Relaxed structures from a DFT study of Sn(OMe)4 adsorbed on α-cristobalite SiO2(101) with 4.9 single silanols per nm²

They can include metastable forms and reference structures, such as a clean host or a free molecule. Learned potentials proposed many of the starting structures, and made any amorphous part.

A slab (C4H28O68Si32Sn), relaxed in r2SCAN+rVV10 with the first 40 atoms held:
133
Lattice="12.8567 0 0 -2.0524 12.6918 0 0 0 29" pbc="T T F"
H 7.08 2.814 5
H 3.353 5.987 5
H -0.375 9.16 5
H 8.755 12.333 5
H 1.73 0.184 5.474
H 10.859 3.357 5.474
H 7.132 6.53 5.474
H 3.405 9.703 5.474
O 5.86 1.102 6.332
O 2.133 4.275 6.332
O 11.262 7.448 6.332
O 7.535 10.621 6.332
Si 6.589 2.542 6.355
Si 2.862 5.715 6.355
Si -0.866 8.888 6.355
Si 8.264 12.061 6.355
Si 2.254 0.294 6.843
O 9.267 0.518 6.773
Si 11.383 3.467 6.843
O 5.539 3.691 6.773
Si 7.656 6.64 6.843
O 1.812 6.864 6.773
Si 3.929 9.813 6.843
O 10.941 10.037 6.773
O 0 2.816 6.898
O 9.129 5.989 6.898
O 5.402 9.162 6.898
O 1.675 12.335 6.898
Si 5.232 0.017 7.345
O 2.383 1.84 7.29
Si 1.505 3.19 7.345
O 11.512 5.013 7.29
Si 10.634 6.363 7.345
O 7.785 8.186 7.29
Si 6.907 9.536 7.345
O 4.058 11.358 7.29
O 7.806 2.577 7.414
O 4.078 5.75 7.414
O 0.351 8.923 7.414
O 9.48 12.096 7.414
Si 9.11 1.721 7.847
Si 1.65 8.063 7.849
Si 10.778 11.238 7.847
O 10.408 2.678 7.864
Si 5.376 4.891 7.856
O 6.679 5.845 7.862
O 2.95 9.024 7.865
O -0.772 12.189 7.865
O 5.246 0.646 8.833
O 1.543 3.855 8.809
O 10.637 7.005 8.827
O 6.919 10.169 8.829
O 8.959 1.133 9.347
O 1.453 7.469 9.336
O 10.57 10.664 9.342
O 5.179 4.311 9.351
O 0.142 2.164 10.219
Si 4.605 0.427 10.293
Si 0.891 3.6 10.256
O 9.189 5.387 10.296
Si 9.994 6.791 10.292
O 5.485 8.518 10.288
Si 6.286 9.919 10.289
O 1.786 11.691 10.311
O 3.603 1.631 10.649
O -0.154 4.781 10.596
O 9.005 8.016 10.646
O 5.276 11.143 10.635
Si 9.481 1.391 10.859
Si 5.682 4.516 10.88
Si 1.957 7.659 10.862
Si 11.08 10.872 10.861
O 10.943 0.775 11.135
O 7.147 3.868 11.079
O 3.427 7.047 11.081
O -0.317 10.204 11.057
O 9.566 2.956 11.208
O 5.818 6.08 11.248
O 2.067 9.232 11.231
O -1.594 12.433 11.228
Si 1.216 10.588 11.339
O 5.801 0.425 11.39
Si 12.5 1.13 11.367
O 2.053 3.638 11.373
Si 8.673 4.296 11.381
O 11.182 6.786 11.389
Si 4.966 7.444 11.403
O 7.454 9.975 11.399
Si -0.371 5.903 11.748
Si 5.108 12.328 11.707
O 8.433 0.607 11.823
Si 3.354 2.768 11.793
O 0.911 6.89 11.827
Si 8.783 9.135 11.803
O 4.646 3.744 11.855
O 10.049 10.141 11.858
O -0.101 1.797 12.829
O 1.407 11.254 12.836
O 8.783 4.876 12.887
O 5.23 8.026 12.88
H 0.822 1.799 13.134
O 2.961 2.095 13.203
H 9.654 5.115 13.222
O -0.692 5.192 13.172
O 4.869 11.681 13.22
H -0.367 4.296 13.309
O 8.608 8.497 13.275
H 4.592 8.667 13.295
H 7.762 8.073 13.457
H 3.615 1.467 13.629
H 0.787 11.07 13.575
H 6.436 1.789 13.664
H 5.616 11.596 13.827
H 1.47 8.64 14.014
O 3.39 9.485 14.048
H 2.838 7.518 14.107
O 4.809 0.644 14.302
C 2.458 8.482 14.454
C 5.849 1.588 14.567
Sn 3.049 11.384 14.59
H 5.379 2.524 14.879
H 6.511 1.243 15.362
O 1.255 11.034 15.403
H 2.347 8.448 15.541
H 2.612 0.233 15.971
O 4.449 11.54 15.98
H 4.842 9.52 16.375
C 0.752 11.93 16.386
H -0.185 11.519 16.767
C 4.616 10.461 16.889
H 1.446 12.04 17.227
H 3.726 10.308 17.511
H 5.452 10.703 17.549

A slab (C4H28O68Si32Sn), relaxed in r2SCAN+rVV10 with the first 40 atoms held:
133
Lattice="12.8567 0 0 -2.0524 12.6918 0 0 0 29" pbc="T T F"
H 7.08 2.814 5
H 3.353 5.987 5
H -0.375 9.16 5
H 8.755 12.333 5
H 1.73 0.184 5.474
H 10.859 3.357 5.474
H 7.132 6.53 5.474
H 3.405 9.703 5.474
O 5.86 1.102 6.332
O 2.133 4.275 6.332
O 11.262 7.448 6.332
O 7.535 10.621 6.332
Si 6.589 2.542 6.355
Si 2.862 5.715 6.355
Si -0.866 8.888 6.355
Si 8.264 12.061 6.355
Si 2.254 0.294 6.843
O 9.267 0.518 6.773
Si 11.383 3.467 6.843
O 5.539 3.691 6.773
Si 7.656 6.64 6.843
O 1.812 6.864 6.773
Si 3.929 9.813 6.843
O 10.941 10.037 6.773
O 0 2.816 6.898
O 9.129 5.989 6.898
O 5.402 9.162 6.898
O 1.675 12.335 6.898
Si 5.232 0.017 7.345
O 2.383 1.84 7.29
Si 1.505 3.19 7.345
O 11.512 5.013 7.29
Si 10.634 6.363 7.345
O 7.785 8.186 7.29
Si 6.907 9.536 7.345
O 4.058 11.358 7.29
O 7.806 2.577 7.414
O 4.078 5.75 7.414
O 0.351 8.923 7.414
O 9.48 12.096 7.414
Si 9.109 1.72 7.849
Si 1.649 8.063 7.848
Si 10.779 11.239 7.846
O 10.408 2.678 7.864
Si 5.376 4.892 7.857
O 6.68 5.845 7.862
O 2.95 9.021 7.866
O -0.772 12.189 7.865
O 5.247 0.643 8.835
O 1.54 3.847 8.814
O 10.634 7.002 8.829
O 6.942 10.164 8.83
O 8.95 1.133 9.348
O 1.435 7.472 9.335
O 10.568 10.662 9.338
O 5.179 4.327 9.358
O 0.123 2.157 10.218
O 5.498 8.481 10.24
Si 4.604 0.412 10.294
Si 0.885 3.587 10.259
O 9.205 5.358 10.29
Si 9.994 6.771 10.292
Si 6.292 9.887 10.276
O 1.785 11.674 10.291
O -0.154 4.773 10.6
O 5.273 11.102 10.619
O 3.603 1.614 10.656
O 8.992 7.985 10.653
Si 9.457 1.366 10.87
Si 5.672 4.522 10.892
Si 1.943 7.656 10.86
Si 11.074 10.869 10.858
O 10.926 0.76 11.136
O 7.14 3.881 11.091
O 3.415 7.039 11.054
O -0.323 10.203 11.057
O 9.538 2.928 11.242
O 2.06 9.226 11.238
O -1.606 12.429 11.232
O 5.8 6.082 11.289
Si 1.212 10.586 11.337
O 5.798 0.401 11.394
Si 12.481 1.122 11.367
O 2.045 3.613 11.379
Si 8.671 4.287 11.389
O 11.182 6.777 11.389
Si 4.947 7.451 11.38
O 7.434 9.928 11.417
Si 5.089 12.275 11.703
O 8.41 0.561 11.817
Si 3.351 2.752 11.799
Si -0.373 5.894 11.751
O 0.909 6.883 11.833
Si 8.785 9.111 11.807
O 10.034 10.135 11.844
O 4.637 3.736 11.855
O -0.122 1.793 12.828
O 5.173 8.118 12.83
O 1.412 11.262 12.82
O 8.793 4.896 12.884
H 0.795 1.782 13.144
O 2.972 2.085 13.214
H 9.675 5.091 13.221
O -0.7 5.182 13.174
O 4.848 11.554 13.189
H -0.369 4.288 13.314
O 8.655 8.484 13.288
H 4.459 8.658 13.274
H 5.414 10.785 13.352
H 7.891 7.927 13.465
H 3.639 1.469 13.636
H 6.474 1.783 13.629
H 0.768 11.161 13.56
O 3.354 9.471 14.085
H 1.467 8.567 14.185
O 4.855 0.635 14.267
H 2.876 7.496 14.326
C 5.929 1.535 14.546
C 2.472 8.472 14.605
Sn 2.997 11.376 14.621
H 5.504 2.456 14.95
H 6.62 1.116 15.28
O 1.14 11.107 15.306
H 2.4 8.525 15.695
H 6.179 11.339 15.775
H 5.314 9.782 15.854
O 4.146 11.489 16.212
H 2.798 0.229 16.27
C 5.374 10.79 16.282
C 0.706 11.841 16.445
H -0.328 11.558 16.655
H 5.651 10.691 17.335
H 1.316 11.607 17.323

A slab (C4H28O68Si32Sn), relaxed in r2SCAN+rVV10 with the first 40 atoms held:
133
Lattice="12.8567 0 0 -2.0524 12.6918 0 0 0 29" pbc="T T F"
H 7.08 2.814 5
H 3.353 5.987 5
H -0.375 9.16 5
H 8.755 12.333 5
H 1.73 0.184 5.474
H 10.859 3.357 5.474
H 7.132 6.53 5.474
H 3.405 9.703 5.474
O 5.86 1.102 6.332
O 2.133 4.275 6.332
O 11.262 7.448 6.332
O 7.535 10.621 6.332
Si 6.589 2.542 6.355
Si 2.862 5.715 6.355
Si -0.866 8.888 6.355
Si 8.264 12.061 6.355
Si 2.254 0.294 6.843
O 9.267 0.518 6.773
Si 11.383 3.467 6.843
O 5.539 3.691 6.773
Si 7.656 6.64 6.843
O 1.812 6.864 6.773
Si 3.929 9.813 6.843
O 10.941 10.037 6.773
O 0 2.816 6.898
O 9.129 5.989 6.898
O 5.402 9.162 6.898
O 1.675 12.335 6.898
Si 5.232 0.017 7.345
O 2.383 1.84 7.29
Si 1.505 3.19 7.345
O 11.512 5.013 7.29
Si 10.634 6.363 7.345
O 7.785 8.186 7.29
Si 6.907 9.536 7.345
O 4.058 11.358 7.29
O 7.806 2.577 7.414
O 4.078 5.75 7.414
O 0.351 8.923 7.414
O 9.48 12.096 7.414
Si 1.649 8.063 7.848
Si 10.779 11.239 7.846
Si 9.109 1.72 7.85
O 10.408 2.677 7.864
Si 5.376 4.892 7.857
O 6.681 5.845 7.862
O 2.95 9.021 7.866
O -0.772 12.19 7.865
O 5.246 0.645 8.834
O 1.54 3.845 8.815
O 10.633 7.001 8.829
O 6.946 10.166 8.829
O 1.434 7.474 9.335
O 10.57 10.662 9.338
O 8.948 1.134 9.35
O 5.178 4.331 9.359
O 0.116 2.161 10.22
O 5.497 8.485 10.235
Si 4.604 0.417 10.293
Si 0.883 3.588 10.259
O 9.205 5.359 10.294
Si 9.993 6.773 10.293
Si 6.292 9.89 10.272
O 1.783 11.681 10.294
O -0.153 4.779 10.599
O 5.272 11.107 10.607
O 3.604 1.622 10.652
O 8.991 7.988 10.652
Si 9.452 1.366 10.874
Si 5.67 4.529 10.893
Si 1.941 7.66 10.86
Si 11.073 10.872 10.859
O 10.921 0.761 11.139
O 7.137 3.888 11.094
O 3.413 7.044 11.056
O -0.323 10.208 11.062
O 9.531 2.927 11.245
O 2.06 9.23 11.237
O -1.609 12.432 11.23
O 5.798 6.089 11.291
Si 1.212 10.591 11.339
O 5.801 0.409 11.389
Si 12.476 1.124 11.368
O 2.04 3.612 11.382
Si 8.669 4.289 11.393
O 11.181 6.781 11.39
Si 4.944 7.458 11.378
O 7.43 9.93 11.416
Si 5.085 12.274 11.698
O 8.408 0.557 11.822
Si 3.351 2.755 11.798
Si -0.373 5.898 11.751
O 0.908 6.888 11.834
Si 8.782 9.114 11.806
O 10.032 10.138 11.843
O 4.632 3.747 11.855
O -0.127 1.793 12.83
O 5.17 8.137 12.824
O 1.416 11.264 12.824
O 8.792 4.898 12.888
H 0.791 1.781 13.146
O 2.981 2.084 13.214
H 9.674 5.096 13.224
O -0.7 5.185 13.174
O 4.838 11.529 13.172
H -0.37 4.291 13.313
O 8.653 8.487 13.286
H 4.446 8.655 13.279
H 5.378 10.736 13.307
H 7.885 7.937 13.466
H 3.651 1.469 13.632
H 0.777 11.157 13.569
O 3.349 9.463 14.099
O 4.877 0.629 14.236
H 5.723 2.489 14.177
H 1.458 8.566 14.18
H 2.86 7.49 14.337
H 6.898 1.176 14.362
C 2.457 8.468 14.611
Sn 3.001 11.372 14.624
C 5.906 1.526 14.659
O 1.142 11.105 15.311
H 5.898 1.654 15.743
H 2.373 8.523 15.699
H 6.179 11.327 15.752
H 5.305 9.782 15.908
H 2.742 0.272 16.157
O 4.154 11.51 16.209
C 5.379 10.807 16.293
C 0.688 11.897 16.402
H -0.334 11.593 16.637
H 5.668 10.75 17.345
H 1.31 11.741 17.289

A slab (C4H28O68Si32Sn), relaxed in r2SCAN+rVV10 with the first 40 atoms held:
133
Lattice="12.8567 0 0 -2.0524 12.6918 0 0 0 29" pbc="T T F"
H 7.08 2.814 5
H 3.353 5.987 5
H -0.375 9.16 5
H 8.755 12.333 5
H 1.73 0.184 5.474
H 10.859 3.357 5.474
H 7.132 6.53 5.474
H 3.405 9.703 5.474
O 5.86 1.102 6.332
O 2.133 4.275 6.332
O 11.262 7.448 6.332
O 7.535 10.621 6.332
Si 6.589 2.542 6.355
Si 2.862 5.715 6.355
Si -0.866 8.888 6.355
Si 8.264 12.061 6.355
Si 2.254 0.294 6.843
O 9.267 0.518 6.773
Si 11.383 3.467 6.843
O 5.539 3.691 6.773
Si 7.656 6.64 6.843
O 1.812 6.864 6.773
Si 3.929 9.813 6.843
O 10.941 10.037 6.773
O 0 2.816 6.898
O 9.129 5.989 6.898
O 5.402 9.162 6.898
O 1.675 12.335 6.898
Si 5.232 0.017 7.345
O 2.383 1.84 7.29
Si 1.505 3.19 7.345
O 11.512 5.013 7.29
Si 10.634 6.363 7.345
O 7.785 8.186 7.29
Si 6.907 9.536 7.345
O 4.058 11.358 7.29
O 7.806 2.577 7.414
O 4.078 5.75 7.414
O 0.351 8.923 7.414
O 9.48 12.096 7.414
Si 9.102 1.722 7.847
Si 5.374 4.891 7.846
O 10.411 2.669 7.867
O 6.68 5.843 7.865
Si 1.651 8.063 7.851
O 2.953 9.02 7.864
Si 10.78 11.239 7.855
O -0.773 12.192 7.865
O 5.25 0.661 8.822
O 1.562 3.819 8.826
O 10.692 6.98 8.834
O 6.912 10.169 8.835
O 5.153 4.295 9.328
O 1.46 7.471 9.338
O 8.873 1.177 9.351
O 10.586 10.684 9.362
Si 4.639 0.386 10.286
O 0.205 2.105 10.268
Si 0.949 3.544 10.286
O 9.29 5.282 10.254
Si 10.076 6.697 10.295
O 5.569 8.456 10.292
Si 6.318 9.886 10.31
O 1.842 11.642 10.272
O -0.1 4.72 10.629
O 9.043 7.887 10.643
O 3.599 1.56 10.669
O 5.287 11.056 10.732
Si 5.723 4.472 10.83
Si 9.432 1.335 10.858
O 7.194 3.817 10.943
Si 1.994 7.647 10.858
Si -1.747 10.844 10.887
O 10.903 0.685 10.954
O 3.465 7.008 11.027
O -0.266 10.237 11.052
O 5.865 6.026 11.231
O 2.116 9.209 11.246
Si 12.418 1.091 11.348
O 5.847 0.426 11.359
O 9.554 2.872 11.353
O 2.119 3.576 11.399
Si 8.699 4.252 11.353
O 11.239 6.702 11.417
Si 4.995 7.384 11.37
O 7.524 9.909 11.39
Si 1.278 10.581 11.365
O -1.664 12.393 11.351
Si 3.437 2.722 11.792
O 4.729 3.691 11.837
Si -0.288 5.849 11.78
O 0.964 6.87 11.828
Si 8.825 9.025 11.768
O 10.1 10.02 11.849
Si 5.087 12.249 11.8
O 8.434 0.538 11.852
O 12.503 1.839 12.791
O 8.775 4.991 12.793
O 5.084 7.977 12.873
O 1.411 11.213 12.857
H 6.88 2.364 13.134
H -0.346 4.165 13.209
O -0.471 5.122 13.219
H 5.951 8.22 13.214
O 8.512 8.33 13.206
H 2.295 11.213 13.243
O 3.305 2.094 13.28
H 8.735 7.393 13.278
O 4.832 11.636 13.28
H 2.657 1.394 13.4
H 11.866 1.484 13.451
H 9.003 4.448 13.579
H 7.792 11.593 13.636
H 9.554 11.683 13.835
H 4.925 12.31 13.981
H 5.508 1.873 14.143
C 6.54 2.218 14.161
O 10.621 0.717 14.334
C 8.597 11.968 14.272
H 6.59 3.168 14.697
O 7.321 1.196 14.827
O 9.464 3.531 14.959
H 10.686 5.154 15.218
Sn 9.175 1.617 15.292
H 8.522 11.53 15.27
H 11.466 3.622 15.608
C 10.529 4.181 15.68
H 10.262 4.304 16.731
O 9.448 1.105 17.151
H 7.435 0.974 17.742
C 8.406 1.323 18.103
H 8.325 2.382 18.37
H 8.668 0.759 18.999

A slab (H16O64Si32), relaxed in r2SCAN+rVV10 with the first 40 atoms held:
112
Lattice="12.8567 0 0 -2.0524 12.6918 0 0 0 25" pbc="T T F"
H 7.08 2.814 5
H 3.353 5.987 5
H -0.375 9.16 5
H 8.755 12.333 5
H 1.73 0.184 5.474
H 10.859 3.357 5.474
H 7.132 6.53 5.474
H 3.405 9.703 5.474
O 5.86 1.102 6.332
O 2.133 4.275 6.332
O 11.262 7.448 6.332
O 7.535 10.621 6.332
Si 6.589 2.542 6.355
Si 2.862 5.715 6.355
Si -0.866 8.888 6.355
Si 8.264 12.061 6.355
Si 2.254 0.294 6.843
O 9.267 0.518 6.773
Si 11.383 3.467 6.843
O 5.539 3.691 6.773
Si 7.656 6.64 6.843
O 1.812 6.864 6.773
Si 3.929 9.813 6.843
O 10.941 10.037 6.773
O 0 2.816 6.898
O 9.129 5.989 6.898
O 5.402 9.162 6.898
O 1.675 12.335 6.898
Si 5.232 0.017 7.345
O 2.383 1.84 7.29
Si 1.505 3.19 7.345
O 11.512 5.013 7.29
Si 10.634 6.363 7.345
O 7.785 8.186 7.29
Si 6.907 9.536 7.345
O 4.058 11.358 7.29
O 7.806 2.577 7.414
O 4.078 5.75 7.414
O 0.351 8.923 7.414
O 9.48 12.096 7.414
Si 9.108 1.719 7.85
Si 10.777 11.239 7.845
O 10.408 2.676 7.863
Si 5.376 4.892 7.856
O 6.68 5.846 7.864
Si 1.647 8.065 7.853
O 2.953 9.018 7.866
O -0.773 12.189 7.865
O 5.273 0.623 8.841
O 1.547 3.84 8.818
O 10.643 7.004 8.826
O 6.935 10.158 8.832
O 8.938 1.135 9.346
O 10.547 10.664 9.333
O 5.178 4.328 9.358
O 1.423 7.51 9.353
O 0.138 2.127 10.205
Si 4.642 0.365 10.299
Si 0.892 3.559 10.259
O 9.213 5.346 10.267
Si 10.001 6.76 10.284
O 5.489 8.502 10.28
Si 6.296 9.906 10.287
O 1.801 11.642 10.291
O 3.617 1.567 10.634
O -0.149 4.737 10.613
O 8.993 7.966 10.649
O 5.275 11.117 10.622
Si 11.085 10.849 10.845
Si 9.449 1.362 10.867
Si 5.674 4.508 10.893
Si 1.933 7.653 10.883
O 3.411 7.034 11.028
O -0.31 10.177 10.981
O 10.919 0.742 11.105
O 7.148 3.885 11.086
O 9.551 2.925 11.235
O -1.605 12.409 11.238
Si 12.472 1.097 11.347
O 5.777 6.065 11.314
O 2.046 9.204 11.35
O 5.802 0.37 11.428
O 2.056 3.571 11.382
Si 8.684 4.284 11.376
O 11.188 6.757 11.381
Si 4.936 7.438 11.378
O 7.455 9.921 11.409
Si 1.205 10.584 11.357
O 8.409 0.581 11.831
Si 3.371 2.708 11.757
O 4.642 3.701 11.845
Si -0.375 5.866 11.755
O 0.913 6.843 11.841
Si 8.798 9.097 11.8
O 10.059 10.107 11.84
Si 5.109 12.249 11.765
O -0.162 1.787 12.809
O 1.323 11.335 12.803
O 8.815 4.911 12.864
O 5.136 8.042 12.873
H 4.952 8.975 13.029
H 0.748 1.772 13.138
O 3.007 1.993 13.177
H 9.703 5.092 13.195
O -0.722 5.152 13.173
O 4.966 11.477 13.195
H 3.391 1.122 13.328
H -0.436 4.24 13.291
O 8.68 8.463 13.279
H 7.967 7.839 13.44
H 1.244 10.795 13.592
H 5.508 11.796 13.919

The free adsorbate (C4H12O4Sn), relaxed in r2SCAN+rVV10:
21
C4H12O4Sn
Sn 0.004 0.003 -0.019
C -0.47 -2.302 -1.762
O 0.524 -1.579 -1.04
H -1.314 -2.587 -1.128
H 0.003 -3.209 -2.142
H -0.849 -1.728 -2.614
C -2.53 0.625 1.316
O -1.733 -0.422 0.769
H -2.688 1.438 0.601
H -2.085 1.04 2.226
H -3.499 0.194 1.573
C 2.107 -0.739 1.88
O 1.474 0.353 1.219
H 2.973 -0.339 2.411
H 1.443 -1.211 2.612
H 2.452 -1.502 1.177
C 0.89 2.415 -1.426
O -0.249 1.659 -1.025
H 1.468 1.897 -2.198
H 1.552 2.641 -0.585
H 0.524 3.354 -1.843
